Relaxed structures from a DFT study of Pb on Ru's site in Ru (P63/mmc)

They can include metastable forms and reference structures, such as a clean host or a free molecule. Learned potentials proposed many of the starting structures, and made any amorphous part.

A periodic cell (PbRu215), relaxed in r2SCAN:
216
Lattice="12.1703 -7.0265 0 0 -14.0531 0 0 0 -17.0541" pbc="T T T"
Ru 8.113 -17.176 -15.988
Ru 10.771 -17.11 -15.988
Ru 4.054 -14.832 -15.988
Ru 6.763 -14.833 -15.988
Ru 9.472 -14.835 -15.988
Pb 0 -12.492 -15.988
Ru 2.785 -12.484 -15.988
Ru 5.405 -12.496 -15.988
Ru 8.114 -12.492 -15.988
Ru 10.817 -12.491 -15.988
Ru 6.761 -10.151 -15.988
Ru 1.399 -10.083 -15.988
Ru 4.057 -10.149 -15.988
Ru 9.464 -10.144 -15.988
Ru 10.784 -7.881 -15.988
Ru 0 -7.81 -15.988
Ru 2.699 -7.808 -15.988
Ru 5.408 -7.807 -15.988
Ru 8.116 -7.806 -15.988
Ru 1.354 -5.464 -15.988
Ru 4.057 -5.465 -15.988
Ru 6.765 -5.47 -15.988
Ru 9.385 -5.457 -15.988
Ru 0 -3.124 -15.988
Ru 2.707 -3.117 -15.988
Ru 5.409 -3.124 -15.988
Ru 1.386 -0.855 -15.988
Ru 5.409 -15.615 -13.857
Ru 8.112 -15.614 -13.853
Ru 6.768 -13.273 -13.857
Ru 9.463 -13.267 -13.857
Ru 5.41 -10.929 -13.853
Ru 8.11 -10.935 -13.857
Ru 10.818 -10.932 -13.853
Ru 4.058 -8.587 -13.853
Ru 6.761 -8.588 -13.857
Ru 0 -6.245 -13.857
Ru 2.707 -6.24 -13.857
Ru 5.403 -6.246 -13.857
Ru 1.352 -3.905 -13.853
Ru 4.06 -3.909 -13.857
Ru 6.76 -3.903 -13.853
Ru 9.466 -17.957 -13.847
Ru 10.812 -15.607 -13.843
Ru 1.394 -13.297 -13.767
Ru 4.066 -13.271 -13.843
Ru 0 -10.882 -13.767
Ru 2.704 -10.931 -13.847
Ru 1.358 -8.58 -13.843
Ru 9.462 -8.597 -13.843
Ru 10.776 -6.27 -13.767
Ru 8.104 -6.245 -13.843
Ru 0 -1.561 -13.847
Ru 2.709 -1.57 -13.843
Ru 8.114 -17.176 -11.724
Ru 10.806 -17.165 -11.702
Ru 4.06 -14.835 -11.721
Ru 6.76 -14.834 -11.724
Ru 9.463 -14.828 -11.721
Ru 0 -12.492 -11.717
Ru 2.721 -12.487 -11.702
Ru 5.415 -12.492 -11.721
Ru 8.114 -12.492 -11.724
Ru 10.819 -12.492 -11.724
Ru 9.462 -10.154 -11.721
Ru 1.365 -10.138 -11.702
Ru 4.056 -10.15 -11.724
Ru 6.761 -10.148 -11.724
Ru 0 -7.804 -11.721
Ru 2.707 -7.802 -11.721
Ru 5.41 -7.808 -11.724
Ru 8.111 -7.809 -11.721
Ru 10.814 -7.824 -11.702
Ru 1.351 -5.466 -11.724
Ru 4.057 -5.465 -11.724
Ru 6.755 -5.466 -11.721
Ru 9.45 -5.46 -11.702
Ru 0 -3.122 -11.724
Ru 2.708 -3.128 -11.721
Ru 5.409 -3.122 -11.724
Ru 1.356 -0.797 -11.702
Ru 9.464 -17.956 -9.592
Ru 5.41 -15.615 -9.591
Ru 8.113 -15.614 -9.592
Ru 10.816 -15.61 -9.586
Ru 1.355 -13.274 -9.589
Ru 4.062 -13.273 -9.586
Ru 6.763 -13.274 -9.591
Ru 9.466 -13.27 -9.591
Ru 0 -10.928 -9.589
Ru 2.706 -10.929 -9.592
Ru 5.41 -10.93 -9.592
Ru 8.111 -10.931 -9.591
Ru 10.818 -10.931 -9.592
Ru 1.355 -8.583 -9.586
Ru 4.058 -8.588 -9.592
Ru 6.76 -8.589 -9.591
Ru 9.463 -8.593 -9.586
Ru 0 -6.244 -9.591
Ru 2.704 -6.244 -9.591
Ru 5.407 -6.247 -9.591
Ru 8.108 -6.246 -9.586
Ru 10.816 -6.247 -9.589
Ru 1.352 -3.904 -9.592
Ru 4.059 -3.904 -9.591
Ru 6.761 -3.903 -9.592
Ru 0 -1.563 -9.592
Ru 2.707 -1.566 -9.586
Ru 8.114 -17.176 -7.461
Ru 10.817 -17.175 -7.461
Ru 4.059 -14.835 -7.461
Ru 6.761 -14.835 -7.461
Ru 9.465 -14.832 -7.461
Ru 0 -12.492 -7.461
Ru 2.706 -12.491 -7.461
Ru 5.411 -12.491 -7.461
Ru 8.114 -12.492 -7.461
Ru 10.819 -12.491 -7.461
Ru 9.465 -10.151 -7.461
Ru 1.353 -10.148 -7.461
Ru 4.057 -10.15 -7.461
Ru 6.76 -10.149 -7.461
Ru 0 -7.804 -7.461
Ru 2.706 -7.806 -7.461
Ru 5.409 -7.808 -7.461
Ru 8.111 -7.809 -7.461
Ru 10.818 -7.809 -7.461
Ru 1.352 -5.465 -7.461
Ru 4.057 -5.465 -7.461
Ru 6.759 -5.465 -7.461
Ru 9.464 -5.465 -7.461
Ru 0 -3.123 -7.461
Ru 2.705 -3.125 -7.461
Ru 5.41 -3.123 -7.461
Ru 1.353 -0.782 -7.461
Ru 9.464 -17.956 -5.33
Ru 5.41 -15.615 -5.331
Ru 8.113 -15.614 -5.33
Ru 10.816 -15.61 -5.336
Ru 1.355 -13.274 -5.333
Ru 4.062 -13.273 -5.336
Ru 6.763 -13.274 -5.331
Ru 9.466 -13.27 -5.331
Ru 0 -10.928 -5.333
Ru 2.706 -10.929 -5.33
Ru 5.41 -10.93 -5.33
Ru 8.111 -10.931 -5.331
Ru 10.818 -10.931 -5.33
Ru 1.355 -8.583 -5.336
Ru 4.058 -8.588 -5.33
Ru 6.76 -8.589 -5.331
Ru 9.463 -8.593 -5.336
Ru 0 -6.244 -5.331
Ru 2.704 -6.244 -5.331
Ru 5.407 -6.247 -5.331
Ru 8.108 -6.246 -5.336
Ru 10.816 -6.247 -5.333
Ru 1.352 -3.904 -5.33
Ru 4.059 -3.904 -5.331
Ru 6.761 -3.903 -5.33
Ru 0 -1.563 -5.33
Ru 2.707 -1.566 -5.336
Ru 8.114 -17.176 -3.198
Ru 10.806 -17.165 -3.221
Ru 4.06 -14.835 -3.202
Ru 6.76 -14.834 -3.198
Ru 9.463 -14.828 -3.202
Ru 0 -12.492 -3.205
Ru 2.721 -12.487 -3.221
Ru 5.415 -12.492 -3.202
Ru 8.114 -12.492 -3.198
Ru 10.819 -12.492 -3.198
Ru 9.462 -10.154 -3.202
Ru 1.365 -10.138 -3.221
Ru 4.056 -10.15 -3.198
Ru 6.761 -10.148 -3.198
Ru 0 -7.804 -3.202
Ru 2.707 -7.802 -3.202
Ru 5.41 -7.808 -3.198
Ru 8.111 -7.809 -3.202
Ru 10.814 -7.824 -3.221
Ru 1.351 -5.466 -3.198
Ru 4.057 -5.465 -3.198
Ru 6.755 -5.466 -3.202
Ru 9.45 -5.46 -3.221
Ru 0 -3.122 -3.198
Ru 2.708 -3.128 -3.202
Ru 5.409 -3.122 -3.198
Ru 1.356 -0.797 -3.221
Ru 1.394 -13.297 -1.155
Ru 0 -10.882 -1.155
Ru 10.776 -6.27 -1.155
Ru 9.466 -17.957 -1.075
Ru 5.409 -15.615 -1.065
Ru 8.112 -15.614 -1.07
Ru 10.812 -15.607 -1.079
Ru 4.066 -13.271 -1.079
Ru 6.768 -13.273 -1.066
Ru 9.463 -13.267 -1.066
Ru 2.704 -10.931 -1.075
Ru 5.41 -10.929 -1.07
Ru 8.11 -10.935 -1.066
Ru 10.818 -10.932 -1.07
Ru 1.358 -8.58 -1.079
Ru 4.058 -8.587 -1.07
Ru 6.761 -8.588 -1.065
Ru 9.462 -8.597 -1.079
Ru 0 -6.245 -1.065
Ru 2.707 -6.24 -1.066
Ru 5.403 -6.246 -1.066
Ru 8.104 -6.245 -1.079
Ru 1.352 -3.905 -1.07
Ru 4.06 -3.909 -1.066
Ru 6.76 -3.903 -1.07
Ru 0 -1.561 -1.075
Ru 2.709 -1.57 -1.079
